Relaxed point defects in YZr2V3N3 (Pmm2)

Each is one defect in a periodic cell, named by the atoms that it adds and removes. Nearby atoms may have rearranged, and its site needn't be the most stable one. Unless it was free, the lattice is the bulk crystal's, which may come from another functional.

One interstitial H atom (HN12V12Y4Zr8, net moment 0.1 μB), relaxed in r2SCAN with the lattice free:
37
Lattice="-0.001 6.4565 0.0001 0.0031 0.0001 6.533 11.5156 -0.0017 0.0054" pbc="T T T"
V 5.75 6.453 0.016
Y 0.002 1.613 1.616
N 2.398 1.602 1.609
N 9.118 1.602 1.613
V 4.44 1.723 1.629
V 7.081 1.703 1.633
N 5.768 3.228 1.614
V 4.437 4.734 1.641
V 7.084 4.745 1.624
Y 0.001 4.841 1.616
N 9.125 4.848 1.618
N 2.395 4.853 1.603
V 5.78 -0.001 3.203
Zr 9.047 -0.001 3.243
N 0.018 3.226 3.248
Zr 2.438 3.223 3.239
Zr 9.061 3.228 3.248
N 0.004 6.455 3.237
Zr 2.465 6.452 3.236
V 5.782 3.229 3.512
V 4.424 1.581 4.839
V 4.419 4.866 4.841
Y 0.006 1.606 4.879
N 2.388 1.612 4.879
V 7.109 1.569 4.872
N 9.143 1.615 4.884
Y 0.005 4.846 4.878
N 2.385 4.837 4.877
N 9.137 4.84 4.886
V 7.104 4.882 4.87
V 5.766 3.231 6.248
Zr 2.663 0.003 6.524
N 0.003 3.227 6.506
Zr 2.448 3.228 6.506
Zr 9.07 3.223 6.518
Zr 8.888 6.451 6.527
H 11.007 6.454 6.525
